Relaxed point defects in ZnInON (Pca21)

Each is one defect in a periodic cell, named by the atoms that it adds and removes. Nearby atoms may have rearranged, and its site needn't be the most stable one. Unless it was free, the lattice is the bulk crystal's, which may come from another functional.

One O vacancy (In16N16O15Zn16, charge +2), loosely relaxed in r2SCAN:
63
Lattice="-5.875 -6.8174 5.4636 5.875 -6.8174 5.4636 -5.875 6.8174 5.4636" pbc="T T T"
O -0.554 -0.747 0.658
Zn -0.725 -1.11 2.566
N 0.421 -2.417 3.354
O -2.425 -0.749 3.415
N -2.553 2.459 3.353
In -2.446 -4.285 5.432
Zn -5.376 -5.979 5.452
Zn 0.491 -5.978 5.468
In 3.382 -4.331 5.457
In -5.395 -2.491 5.468
In 0.473 -2.508 5.486
Zn -2.451 -0.831 5.466
Zn -5.376 0.837 5.465
In -2.489 2.494 5.485
In -5.382 4.299 5.453
O -3.462 -6.08 6.112
N -6.3 -4.36 6.081
N -0.426 -4.349 6.079
N -3.358 -2.469 6.062
N -6.284 2.472 6.076
O -0.541 -7.563 6.161
O 2.388 -6.08 6.152
O -0.553 -0.761 6.177
O -6.413 -0.745 6.152
O -3.48 0.738 6.152
Zn -3.042 -5.99 8.008
In -6.478 -4.079 8.148
In 2.418 -9.352 8.204
In -3.414 -9.32 8.193
Zn -0.461 -7.648 8.189
Zn 2.412 -5.984 8.174
In -0.453 -4.299 8.206
In -3.405 -2.511 8.183
Zn -6.367 -0.783 8.18
Zn -0.527 -0.84 8.244
Zn -3.441 0.822 8.186
In -6.323 2.501 8.2
N 0.399 -9.287 8.815
N -2.526 -4.351 8.831
N 0.416 -2.459 8.801
N -5.436 -2.412 8.82
N -8.372 2.474 8.782
N -2.545 2.464 8.798
O -2.38 -7.578 8.884
O 0.536 -6.061 8.89
O -8.26 -0.765 8.876
O -2.412 -0.758 8.882
O -5.327 0.761 8.897
Zn -2.42 -7.67 10.93
In -5.391 -2.489 10.947
Zn -8.286 -0.867 10.893
Zn -2.482 -0.84 10.897
In -2.456 -4.316 10.965
Zn -5.361 -5.988 11.369
N -3.353 -9.29 11.525
N -6.306 -4.343 11.519
N -9.227 -2.464 11.534
N -3.356 -2.474 11.547
O -3.455 -6.092 11.641
In -3.435 -9.304 13.647
Zn -3.405 -5.991 13.71
In -6.386 -4.288 13.689
O -5.338 -6.054 14.332

One N vacancy (In16N15O16Zn16, charge +3), relaxed in r2SCAN:
63
Lattice="-5.875 -6.8174 5.4636 5.875 -6.8174 5.4636 -5.875 6.8174 5.4636" pbc="T T T"
O -0.54 -0.727 0.712
Zn -0.474 -0.898 2.73
N 0.453 -2.471 3.382
O -2.369 -0.727 3.422
N -2.537 2.472 3.367
In -5.404 -2.502 5.395
Zn -5.36 -5.991 5.467
Zn 0.501 -5.966 5.473
In -2.461 -4.329 5.459
In 3.377 -4.284 5.456
In 0.464 -2.494 5.504
Zn -2.436 -0.798 5.451
Zn -5.36 0.864 5.46
In -2.499 2.523 5.496
In -5.414 4.318 5.481
N -6.287 -4.326 6.072
N -0.432 -4.348 6.08
N -3.386 -2.445 6.066
O -6.418 -0.767 6.115
N -6.298 2.462 6.099
O -0.561 -7.527 6.157
O -3.481 -6.06 6.151
O 2.395 -6.049 6.162
O -0.557 -0.734 6.174
O -3.484 0.753 6.155
Zn -6.605 -0.448 8.001
In -6.499 -4.634 8.12
In -3.092 -2.491 8.13
In -3.401 -9.305 8.199
In 2.558 -9.322 8.225
Zn -0.521 -7.611 8.249
Zn -3.427 -5.994 8.166
Zn 2.42 -6 8.188
In -0.449 -4.338 8.204
Zn -0.454 -0.82 8.198
Zn -3.437 0.84 8.175
In -6.303 2.541 8.227
N 0.445 -9.302 8.683
N -2.541 -4.363 8.827
N 0.394 -2.477 8.816
N -8.36 2.449 8.8
N -2.529 2.467 8.799
O -2.392 -7.549 8.891
O -5.302 -6.118 8.902
O 0.553 -6.071 8.904
O -8.264 -0.768 8.894
O -2.382 -0.711 8.9
O -5.329 0.678 8.885
Zn -2.492 -7.653 10.9
Zn -5.362 -6.006 10.939
Zn -8.331 -0.828 10.941
Zn -2.424 -0.787 10.944
In -2.458 -4.326 10.96
In -5.411 -2.491 11.403
N -6.308 -4.364 11.492
N -9.244 -2.45 11.538
N -3.334 -2.444 11.499
N -3.365 -9.273 11.555
O -3.48 -6.067 11.635
In -3.439 -9.325 13.669
Zn -3.456 -5.966 13.66
In -6.376 -4.379 13.681
O -5.318 -6.074 14.37

One N vacancy (In16N15O16Zn16, charge +1), relaxed in r2SCAN:
63
Lattice="-5.875 -6.8174 5.4636 5.875 -6.8174 5.4636 -5.875 6.8174 5.4636" pbc="T T T"
O -0.552 -0.739 0.701
Zn -0.505 -0.825 2.742
N -2.472 2.481 3.342
N 0.435 -2.444 3.359
O -2.408 -0.765 3.44
In -5.396 -2.507 5.429
Zn -5.367 0.853 5.448
Zn -5.381 -5.972 5.487
Zn 0.509 -5.978 5.495
In -2.482 -4.29 5.494
In 3.441 -4.31 5.499
In 0.474 -2.508 5.489
Zn -2.453 -0.842 5.49
In -2.473 2.514 5.477
In -5.404 4.314 5.495
N -0.434 -4.357 6.075
N -6.264 -4.32 6.144
N -3.399 -2.453 6.145
N -6.298 2.458 6.102
O -3.474 -6.071 6.152
O 2.405 -6.061 6.167
O -6.406 -0.762 6.171
O -0.552 -0.752 6.173
O -3.48 0.757 6.154
Zn -0.472 -7.652 8.144
Zn -6.481 -0.605 8.113
In -3.395 -9.334 8.226
In 2.452 -9.318 8.158
Zn -3.428 -6.002 8.19
Zn 2.464 -5.979 8.207
In -0.487 -4.298 8.208
Zn -0.519 -0.844 8.216
Zn -3.406 0.841 8.192
In -6.35 2.546 8.234
In -6.295 -4.285 8.265
In -3.491 -2.534 8.268
N 0.423 -9.279 8.785
N -2.535 -4.362 8.817
N 0.421 -2.464 8.826
N -8.403 2.483 8.819
N -2.483 2.457 8.827
O -2.362 -7.566 8.877
O -5.326 -6.071 8.896
O 0.549 -6.064 8.875
O -8.254 -0.762 8.894
O -2.438 -0.777 8.886
O -5.321 0.731 8.893
In -5.382 -2.529 10.779
Zn -2.451 -7.656 10.909
Zn -5.372 -6.013 10.938
In -2.456 -4.334 10.947
Zn -8.318 -0.838 10.95
Zn -2.439 -0.823 10.928
N -3.352 -9.285 11.538
N -6.276 -4.34 11.48
N -3.376 -2.47 11.485
O -6.379 -0.802 11.547
O -3.475 -6.085 11.643
N -9.233 -2.466 11.557
In -6.337 -4.299 13.621
In -3.425 -9.334 13.663
Zn -3.461 -5.966 13.681
O -5.356 -6.057 14.365

One N vacancy (In16N15O16Zn16, charge +2, atomic moments summing to 0.6 μB), relaxed in r2SCAN:
63
Lattice="-5.875 -6.8174 5.4636 5.875 -6.8174 5.4636 -5.875 6.8174 5.4636" pbc="T T T"
O -0.545 -0.732 0.702
Zn -0.499 -0.849 2.739
N -2.498 2.483 3.35
N 0.446 -2.45 3.363
O -2.398 -0.755 3.433
In -5.397 -2.501 5.436
Zn -5.365 0.856 5.443
Zn -5.376 -5.973 5.478
Zn 0.506 -5.975 5.491
In -2.482 -4.297 5.478
In 3.424 -4.303 5.49
In 0.472 -2.504 5.488
Zn -2.448 -0.831 5.484
In -2.494 2.513 5.481
In -5.406 4.319 5.495
O -0.515 -7.602 6.108
O -3.475 -6.066 6.145
N -0.437 -4.354 6.069
N -6.269 -4.321 6.133
N -3.392 -2.447 6.137
O -6.419 -0.755 6.147
N -6.29 2.459 6.105
O 2.4 -6.058 6.166
O -0.554 -0.752 6.174
O -3.484 0.754 6.153
Zn -6.558 -0.493 8.058
In -3.391 -9.326 8.22
In 2.473 -9.312 8.173
Zn -0.477 -7.647 8.178
Zn -3.421 -6.014 8.176
Zn 2.454 -5.989 8.199
In -6.355 -4.415 8.234
In -0.474 -4.307 8.198
In -3.344 -2.526 8.244
Zn -0.5 -0.841 8.211
Zn -3.411 0.842 8.184
In -6.333 2.554 8.235
N 0.434 -9.287 8.776
N -2.536 -4.378 8.83
N 0.411 -2.471 8.827
N -8.392 2.48 8.805
N -2.492 2.458 8.82
O -2.366 -7.563 8.877
O -5.309 -6.103 8.904
O 0.548 -6.059 8.878
O -8.268 -0.76 8.898
O -2.416 -0.754 8.895
O -5.322 0.716 8.892
Zn -2.468 -7.659 10.9
Zn -5.369 -6.027 10.943
In -5.388 -2.527 10.948
Zn -2.422 -0.801 10.935
In -2.446 -4.349 10.958
Zn -8.325 -0.835 10.951
N -3.357 -9.284 11.542
N -6.292 -4.355 11.469
N -3.354 -2.465 11.472
O -3.481 -6.082 11.645
N -9.235 -2.463 11.554
In -6.344 -4.308 13.636
In -3.433 -9.327 13.663
Zn -3.474 -5.959 13.681
O -5.354 -6.057 14.362

One Zn vacancy (In16N16O16Zn15, charge -2), relaxed in r2SCAN:
63
Lattice="-5.875 -6.8174 5.4636 5.875 -6.8174 5.4636 -5.875 6.8174 5.4636" pbc="T T T"
O -0.701 -0.897 0.804
Zn -0.489 -0.829 2.733
N -2.498 2.451 3.341
N 0.446 -2.459 3.364
O -2.42 -0.75 3.44
Zn 0.47 -5.976 5.464
In -2.521 -4.341 5.465
In 3.422 -4.306 5.474
In -5.423 -2.498 5.482
In 0.47 -2.505 5.484
Zn -2.455 -0.844 5.464
Zn -5.38 0.865 5.454
In -2.46 2.503 5.471
In -5.418 4.419 5.471
N -6.317 -4.302 6.012
O -0.508 -7.588 6.144
N -0.441 -4.339 6.061
N -3.368 -2.466 6.077
O -0.567 -0.758 6.117
N -6.263 2.503 6.069
O 2.362 -6.057 6.151
O -6.415 -0.702 6.159
O -3.489 0.746 6.154
O -3.247 -6.081 6.271
In -6.332 -4.361 8.098
In -3.402 -9.32 8.186
In 2.458 -9.322 8.192
Zn -0.497 -7.663 8.175
Zn -3.432 -5.985 8.201
Zn 2.441 -5.985 8.186
In -0.489 -4.308 8.191
In -3.423 -2.524 8.206
Zn -6.367 -0.848 8.191
Zn -0.493 -0.834 8.187
Zn -3.433 0.829 8.197
In -6.33 2.531 8.2
N 0.426 -9.273 8.808
N -2.511 -4.343 8.839
N -5.47 -2.494 8.794
N 0.42 -2.478 8.797
N -8.375 2.472 8.785
N -2.536 2.467 8.802
O -2.375 -7.587 8.908
O -5.327 -6.067 8.93
O 0.535 -6.068 8.875
O -8.253 -0.755 8.881
O -2.412 -0.761 8.878
O -5.339 0.748 8.881
Zn -2.44 -7.653 10.937
In -5.435 -2.554 10.923
Zn -8.32 -0.815 10.938
Zn -2.458 -0.834 10.938
Zn -5.383 -5.965 10.973
In -2.438 -4.283 10.957
N -9.235 -2.467 11.517
N -3.409 -2.473 11.528
N -3.373 -9.269 11.555
O -3.448 -6.053 11.579
N -6.328 -4.353 11.591
In -3.403 -9.333 13.683
Zn -3.433 -5.984 13.652
In -6.325 -4.351 13.761
O -5.307 -6.106 14.066

One Zn vacancy (In16N16O16Zn15, charge -1, atomic moments summing to 0.7 μB), loosely relaxed in r2SCAN:
63
Lattice="-5.875 -6.8174 5.4636 5.875 -6.8174 5.4636 -5.875 6.8174 5.4636" pbc="T T T"
O -0.688 -0.839 0.791
Zn -0.495 -0.851 2.729
N -2.515 2.446 3.333
N 0.448 -2.468 3.37
O -2.417 -0.759 3.439
In 3.325 -4.345 5.429
In -5.352 -2.446 5.444
Zn 0.459 -5.991 5.46
In -2.479 -4.344 5.459
In 0.482 -2.508 5.489
Zn -2.434 -0.843 5.462
Zn -5.384 0.864 5.452
In -2.496 2.506 5.471
In -5.431 4.435 5.474
O -0.527 -7.59 6.144
N -0.415 -4.343 6.072
N -3.342 -2.475 6.079
O -0.548 -0.764 6.132
O -6.404 -0.73 6.146
O -3.49 0.735 6.148
N -6.261 2.505 6.066
O -3.296 -6.057 6.25
O 2.356 -6.085 6.151
N -6.441 -4.149 6.168
In -3.409 -9.312 8.178
In 2.47 -9.332 8.181
Zn -0.496 -7.663 8.175
Zn -3.411 -5.989 8.19
Zn 2.436 -6.001 8.189
In -0.478 -4.306 8.202
In -3.4 -2.528 8.209
Zn -6.372 -0.843 8.187
Zn -0.482 -0.813 8.204
Zn -3.434 0.816 8.184
In -6.323 2.523 8.196
In -6.323 -4.39 8.279
N 0.424 -9.293 8.796
N -2.506 -4.351 8.839
N -5.461 -2.492 8.771
N 0.421 -2.465 8.797
N -8.366 2.47 8.784
N -2.526 2.462 8.778
O -2.373 -7.591 8.903
O -5.308 -6.105 8.932
O 0.536 -6.076 8.878
O -8.254 -0.755 8.882
O -2.407 -0.761 8.879
O -5.334 0.738 8.878
Zn -2.436 -7.656 10.927
In -5.43 -2.529 10.913
Zn -2.455 -0.851 10.931
Zn -8.343 -0.797 10.937
Zn -5.364 -5.987 10.981
In -2.44 -4.3 10.958
N -6.332 -4.354 11.511
N -9.244 -2.459 11.513
N -3.407 -2.484 11.519
N -3.337 -9.289 11.555
O -3.445 -6.071 11.595
In -3.406 -9.327 13.69
Zn -3.441 -5.981 13.671
In -6.339 -4.334 13.658
O -5.324 -6.061 14.106

One In vacancy (In15N16O16Zn16, charge -3), loosely relaxed in r2SCAN:
63
Lattice="-5.875 -6.8174 5.4636 5.875 -6.8174 5.4636 -5.875 6.8174 5.4636" pbc="T T T"
O -0.523 -0.782 0.685
Zn -0.497 -0.816 2.716
N 0.412 -2.472 3.314
N -2.501 2.483 3.312
O -2.373 -0.708 3.437
Zn 0.501 -5.972 5.44
In 0.439 -2.523 5.45
In -2.431 2.505 5.443
Zn -5.387 -5.98 5.496
In -2.51 -4.301 5.507
In 3.476 -4.287 5.511
Zn -2.456 -0.837 5.495
Zn -5.389 0.753 5.498
In -5.383 4.302 5.471
N -6.27 -4.374 6.037
N -3.305 -2.462 6.031
N -6.269 2.47 6.043
O -0.594 -7.466 6.125
O 2.391 -6.078 6.147
N -0.422 -4.36 6.077
O -0.512 -0.752 6.145
O -3.478 -6.099 6.169
O -3.472 0.772 6.155
O -6.548 -0.543 6.302
In -6.302 -4.217 8.123
In -3.517 -2.493 8.105
In -3.397 -9.334 8.216
N 0.408 -9.249 8.182
Zn -0.521 -7.59 8.229
Zn -3.443 -5.981 8.204
Zn 2.449 -5.974 8.175
In -0.499 -4.293 8.2
Zn -6.335 -0.908 8.18
Zn -0.516 -0.837 8.174
Zn -3.426 0.839 8.195
In -6.358 2.478 8.168
In 2.468 -9.323 8.338
N -2.541 -4.335 8.791
N 0.416 -2.459 8.805
N -8.375 2.431 8.831
N -2.533 2.463 8.841
O -2.416 -7.561 8.911
O -5.34 -6.055 8.866
O 0.547 -6.033 8.899
O -8.306 -0.766 8.885
O -2.406 -0.756 8.874
O -5.313 0.763 8.883
N -5.451 -2.458 9.018
Zn -5.385 -5.974 10.9
In -2.455 -4.299 10.923
Zn -8.309 -0.839 10.906
Zn -2.44 -0.849 10.914
Zn -2.384 -7.676 10.983
In -5.382 -2.516 11.242
N -3.4 -9.28 11.516
N -9.219 -2.473 11.544
O -3.501 -6.048 11.603
N -6.337 -4.441 11.592
N -3.243 -2.474 11.612
In -3.426 -9.325 13.643
Zn -3.432 -5.992 13.633
In -6.339 -4.307 13.774
O -5.324 -6.104 14.356

One In vacancy (In15N16O16Zn16, charge -2, atomic moments summing to 0.7 μB), loosely relaxed in r2SCAN:
63
Lattice="-5.875 -6.8174 5.4636 5.875 -6.8174 5.4636 -5.875 6.8174 5.4636" pbc="T T T"
O -0.532 -0.781 0.68
Zn -0.493 -0.811 2.709
N 0.409 -2.469 3.313
N -2.517 2.48 3.326
O -2.388 -0.721 3.43
Zn 0.497 -5.96 5.448
In 0.467 -2.524 5.44
Zn -5.397 -5.975 5.484
In -2.504 -4.379 5.47
In 3.53 -4.265 5.513
Zn -2.449 -0.77 5.456
Zn -5.405 0.761 5.494
In -2.456 2.508 5.451
In -5.395 4.304 5.471
N -6.28 2.469 6.045
O -0.6 -7.452 6.131
O 2.39 -6.052 6.136
N -6.233 -4.368 6.071
N -0.455 -4.336 6.068
O -0.55 -0.778 6.143
O -3.491 -6.108 6.164
N -3.119 -2.455 6.167
O -3.489 0.762 6.165
O -6.524 -0.571 6.289
In -6.32 -4.244 8.146
In -3.398 -9.327 8.216
N 0.432 -9.256 8.188
In 2.5 -9.323 8.221
Zn -0.512 -7.603 8.242
Zn -3.449 -5.998 8.202
Zn 2.442 -5.965 8.164
In -0.494 -4.292 8.199
Zn -6.352 -0.892 8.182
Zn -0.511 -0.838 8.181
Zn -3.432 0.855 8.209
In -6.349 2.484 8.168
In -3.527 -2.504 8.274
N -2.541 -4.35 8.781
N 0.413 -2.461 8.802
N -8.389 2.446 8.813
N -2.522 2.474 8.844
O -2.407 -7.561 8.912
O -5.336 -6.068 8.882
O 0.545 -6.032 8.892
O -8.307 -0.756 8.89
O -2.408 -0.75 8.859
O -5.321 0.765 8.89
N -5.493 -2.457 9.02
Zn -5.4 -5.99 10.903
In -2.454 -4.33 10.918
Zn -8.309 -0.854 10.91
Zn -2.438 -0.815 10.909
Zn -2.374 -7.675 10.983
In -5.417 -2.506 11.239
N -3.386 -9.282 11.524
N -9.232 -2.474 11.548
N -3.263 -2.472 11.518
O -3.513 -6.06 11.602
N -6.346 -4.443 11.571
Zn -3.438 -5.996 13.626
In -3.423 -9.324 13.652
In -6.341 -4.313 13.743
O -5.327 -6.098 14.353

One interstitial O atom (In16N16O17Zn16, charge -2), loosely relaxed in r2SCAN:
65
Lattice="-5.875 -6.8174 5.4636 5.875 -6.8174 5.4636 -5.875 6.8174 5.4636" pbc="T T T"
O -0.537 -0.761 0.682
Zn -0.492 -0.835 2.718
N -2.454 2.455 3.315
N 0.398 -2.468 3.36
O -2.383 -0.71 3.369
In 3.217 -4.306 5.376
Zn -2.39 -0.707 5.406
Zn 0.407 -6.009 5.483
In -5.373 -2.605 5.543
In 0.36 -2.489 5.492
Zn -5.391 0.811 5.466
In -2.405 2.488 5.451
In -5.391 4.298 5.467
Zn -5.333 -5.927 5.558
In -2.622 -4.366 5.582
O -3.403 -6.35 5.98
N -3.276 -2.296 5.95
O 2.315 -6.095 6.133
N -0.503 -4.364 6.086
O -6.425 -0.782 6.136
O -3.491 0.787 6.132
N -6.249 2.452 6.148
O -0.521 -7.626 6.186
O -0.538 -0.7 6.2
O -4.317 -4.379 7.096
Zn -3.466 -5.889 8.142
In -6.262 -4.338 8.08
In -3.432 -2.633 8.12
In -3.448 -9.29 8.158
Zn -0.508 -7.672 8.232
Zn 2.461 -5.963 8.155
In -0.447 -4.321 8.225
Zn -6.351 -0.848 8.173
Zn -0.518 -0.838 8.24
Zn -3.465 0.778 8.165
In 2.456 -9.322 8.306
In -6.375 2.5 8.271
N -2.609 2.462 8.715
N 0.455 -2.466 8.8
O -8.252 -0.79 8.806
N 0.402 -9.294 8.856
O -2.425 -7.551 8.866
O 0.574 -6.088 8.889
N -5.47 -2.444 8.851
O -2.427 -0.783 8.89
O -5.352 0.741 8.909
N -8.417 2.444 8.871
O -5.373 -6.13 8.97
N -2.395 -4.359 8.956
Zn -8.228 -0.991 10.828
Zn -2.46 -7.66 10.907
Zn -2.452 -0.846 10.927
Zn -5.346 -5.96 10.96
In -2.425 -4.298 11.035
In -5.348 -2.544 10.952
N -0.676 -11.193 11.364
N -3.459 -9.261 11.504
N -9.225 -2.537 11.503
N -6.273 -4.355 11.61
N -3.334 -2.462 11.633
O -3.453 -6.076 11.661
In -3.387 -9.363 13.629
Zn -3.454 -6.004 13.709
In -6.388 -4.317 13.751
O -5.35 -6.077 14.369

One interstitial O atom (In16N16O17Zn16, charge -1, atomic moments summing to 0.8 μB), loosely relaxed in r2SCAN:
65
Lattice="-5.875 -6.8174 5.4636 5.875 -6.8174 5.4636 -5.875 6.8174 5.4636" pbc="T T T"
O -0.539 -0.751 0.684
Zn -0.505 -0.851 2.723
N 0.404 -2.486 3.336
N -2.472 2.451 3.304
O -2.398 -0.73 3.385
In 3.31 -4.314 5.439
Zn -2.401 -0.75 5.421
In -2.418 2.482 5.443
Zn -5.32 -5.974 5.512
Zn 0.441 -5.992 5.461
In -5.38 -2.51 5.484
In 0.398 -2.507 5.466
Zn -5.385 0.84 5.468
In -5.395 4.3 5.481
In -2.6 -4.36 5.564
O -3.398 -6.318 5.995
N -3.308 -2.337 5.986
O 2.35 -6.084 6.138
N -0.491 -4.363 6.07
O -6.433 -0.749 6.136
O -3.486 0.776 6.143
N -6.298 2.461 6.109
O -0.521 -7.594 6.17
O -0.541 -0.74 6.194
O -4.317 -4.434 7.233
In -3.459 -2.557 8.144
In -3.431 -9.325 8.177
Zn -0.522 -7.646 8.202
Zn -3.479 -5.966 8.159
Zn 2.445 -5.982 8.17
In -6.277 -4.335 8.158
In -0.45 -4.314 8.199
Zn -6.364 -0.834 8.179
Zn -0.514 -0.848 8.227
Zn -3.446 0.808 8.18
In -6.391 2.495 8.245
In 2.453 -9.327 8.264
N 0.396 -9.271 8.812
N 0.439 -2.475 8.814
O -8.264 -0.786 8.816
N -2.557 2.458 8.782
O -2.436 -7.55 8.869
O 0.554 -6.074 8.889
N -2.441 -4.351 8.889
N -5.49 -2.429 8.858
O -2.418 -0.77 8.889
O -5.343 0.753 8.888
N -8.428 2.451 8.861
O -5.392 -6.155 8.988
Zn -8.237 -0.981 10.84
Zn -2.462 -7.661 10.916
Zn -2.447 -0.845 10.92
Zn -5.37 -5.986 10.97
In -2.468 -4.313 10.999
In -5.373 -2.528 10.961
N -0.527 -11.164 11.405
N -3.423 -9.28 11.511
N -9.225 -2.539 11.517
N -6.281 -4.359 11.591
N -3.342 -2.466 11.593
O -3.468 -6.082 11.651
In -3.403 -9.353 13.64
Zn -3.449 -6.003 13.699
In -6.364 -4.318 13.726
O -5.347 -6.083 14.361

One interstitial N atom (In16N17O16Zn16, charge +1, atomic moments summing to 1.5 μB), loosely relaxed in r2SCAN:
65
Lattice="-5.875 -6.8174 5.4636 5.875 -6.8174 5.4636 -5.875 6.8174 5.4636" pbc="T T T"
O -0.578 -0.756 0.666
Zn -0.552 -0.878 2.694
N -2.555 2.478 3.31
N 0.426 -2.441 3.355
O -2.404 -0.744 3.407
Zn -5.462 -5.978 5.406
In -5.511 -2.506 5.405
Zn -2.438 -0.79 5.426
In -2.5 2.509 5.439
Zn 0.471 -5.988 5.456
In -2.517 -4.311 5.512
In 3.388 -4.315 5.49
In 0.46 -2.479 5.471
Zn -5.39 0.836 5.483
In -5.402 4.315 5.489
N -3.432 -2.412 5.937
O -3.544 -6.122 6.022
O -0.564 -7.551 6.147
O 2.368 -6.078 6.138
N -6.318 -4.352 6.092
N -0.451 -4.341 6.073
O -6.463 -0.732 6.134
O -0.572 -0.747 6.159
O -3.486 0.75 6.167
N -6.242 2.469 6.164
Zn -3.682 -6.262 7.996
In -3.632 -2.239 8.027
In -3.411 -9.362 8.211
Zn -0.543 -7.623 8.171
Zn 2.475 -6.006 8.162
In -6.364 -4.307 8.219
In -0.173 -4.315 8.167
Zn -0.518 -0.851 8.181
Zn -6.439 -0.78 8.169
Zn -3.447 0.868 8.193
In 2.404 -9.297 8.278
N -3.055 -4.365 8.271
In -6.321 2.518 8.295
N 0.336 -9.284 8.754
O -2.451 -7.536 8.846
N -5.555 -2.417 8.821
N 0.469 -2.424 8.82
N -8.404 2.481 8.802
N -2.524 2.456 8.831
O -5.425 -6.109 8.886
O 0.591 -6.126 8.908
O -2.417 -0.762 8.875
O -8.292 -0.708 8.884
O -5.331 0.732 8.896
N -2.105 -4.447 9.137
Zn -2.485 -7.616 10.889
Zn -5.406 -5.987 10.922
In -5.422 -2.499 10.948
Zn -8.312 -0.868 10.897
Zn -2.475 -0.856 10.918
In -2.443 -4.3 11.277
N -3.368 -9.265 11.515
N -6.328 -4.353 11.486
O -3.525 -6.073 11.642
N -9.235 -2.468 11.55
N -3.397 -2.454 11.586
In -3.371 -9.273 13.641
In -6.392 -4.324 13.61
Zn -3.489 -5.973 13.714
O -5.389 -6.065 14.32

One interstitial N atom (In16N17O16Zn16, charge +3), loosely relaxed in r2SCAN:
65
Lattice="-5.875 -6.8174 5.4636 5.875 -6.8174 5.4636 -5.875 6.8174 5.4636" pbc="T T T"
O -0.563 -0.765 0.674
Zn -0.57 -0.883 2.69
N 0.446 -2.427 3.338
N -2.557 2.489 3.33
O -2.4 -0.731 3.425
Zn -5.476 -5.984 5.411
Zn 0.492 -6.032 5.432
In -2.494 -4.308 5.401
In -5.508 -2.542 5.411
Zn -2.418 -0.796 5.425
In 3.385 -4.314 5.506
In 0.475 -2.455 5.453
Zn -5.399 0.805 5.475
In -2.501 2.507 5.455
In -5.42 4.294 5.484
N -0.451 -4.357 6.007
N -3.402 -2.456 5.977
O -0.555 -7.567 6.139
O -3.516 -6.073 6.063
N -6.322 -4.367 6.096
O -6.446 -0.764 6.146
N -6.254 2.441 6.136
O 2.367 -6.077 6.156
O -0.568 -0.749 6.156
O -3.494 0.726 6.171
Zn -3.795 -6.507 7.915
In -0.006 -4.322 8.046
In -3.725 -1.938 7.964
In -3.382 -9.377 8.206
Zn -0.539 -7.639 8.153
Zn 2.495 -5.994 8.171
In -6.38 -4.307 8.208
Zn -6.473 -0.783 8.169
Zn -0.509 -0.846 8.168
Zn -3.414 0.945 8.182
In 2.384 -9.233 8.266
In -6.245 2.51 8.295
N -3.216 -4.377 8.463
N -8.39 2.495 8.683
N 0.347 -9.278 8.771
N -5.536 -2.43 8.818
N 0.429 -2.448 8.814
N -2.486 2.483 8.85
O -2.438 -7.521 8.851
O -5.404 -6.097 8.876
O 0.559 -6.111 8.893
O -8.295 -0.707 8.906
O -2.388 -0.691 8.889
O -5.301 0.704 8.874
N -2.251 -4.379 9.066
Zn -2.468 -7.639 10.902
Zn -5.411 -5.99 10.923
In -5.415 -2.516 10.946
Zn -8.298 -0.873 10.912
Zn -2.455 -0.837 10.925
N -3.374 -9.269 11.536
N -6.324 -4.358 11.49
N -9.253 -2.46 11.546
O -3.526 -6.096 11.632
In -2.463 -4.314 11.588
N -3.386 -2.443 11.561
In -6.364 -4.324 13.614
In -3.371 -9.265 13.658
Zn -3.517 -6.009 13.739
O -5.383 -6.075 14.338

One interstitial N atom (In16N17O16Zn16, charge -1), loosely relaxed in r2SCAN:
65
Lattice="-5.875 -6.8174 5.4636 5.875 -6.8174 5.4636 -5.875 6.8174 5.4636" pbc="T T T"
O -0.596 -0.782 0.681
Zn -0.595 -0.918 2.709
N -2.337 2.469 3.234
N 0.398 -2.507 3.331
O -2.444 -0.728 3.408
N -2.58 -4.369 3.542
Zn -5.481 -6.017 5.372
In -5.449 -2.475 5.437
Zn -2.431 -0.733 5.428
In -2.4 2.497 5.362
Zn 0.449 -5.944 5.469
In 3.432 -4.309 5.547
In 0.419 -2.526 5.465
Zn -5.394 0.876 5.481
In -5.382 4.302 5.515
In -2.649 -4.383 5.766
O -3.643 -6.376 5.938
N -3.407 -2.306 5.968
O 2.353 -6.055 6.148
N -6.263 -4.349 6.062
N -0.488 -4.342 6.11
O -6.451 -0.713 6.14
N -6.347 2.479 6.12
O -0.569 -7.544 6.152
O -0.563 -0.764 6.188
O -3.485 0.825 6.161
N -3.4 -4.548 7.896
Zn -3.655 -6.413 7.991
In -3.486 -2.239 8.097
In -3.424 -9.41 8.215
Zn -0.502 -7.6 8.179
Zn 2.476 -5.94 8.177
In -5.998 -4.336 8.195
In -0.42 -4.237 8.228
Zn -0.491 -0.862 8.219
Zn -6.388 -0.786 8.177
Zn -3.445 0.917 8.197
In 2.437 -9.352 8.335
In -6.46 2.494 8.266
N 0.357 -9.259 8.778
N 0.52 -2.428 8.85
O -8.268 -0.743 8.825
O -2.407 -7.618 8.889
O 0.565 -6.034 8.899
N -2.426 -3.949 8.861
N -5.463 -2.352 8.865
O -2.364 -0.623 8.927
O -5.338 0.784 8.89
N -2.496 2.469 8.881
O -5.447 -6.261 8.967
Zn -8.295 -0.949 10.839
Zn -2.48 -7.631 10.936
In -2.508 -4.26 10.949
Zn -2.493 -0.848 10.943
Zn -5.382 -6.018 10.957
In -5.378 -2.475 10.977
N -3.399 -9.275 11.51
N -6.268 -4.35 11.519
N -9.204 -2.553 11.549
O -3.48 -6.04 11.642
N -3.372 -2.448 11.665
In -3.342 -9.347 13.638
In -6.38 -4.297 13.64
Zn -3.458 -5.959 13.714
O -5.378 -6.052 14.281
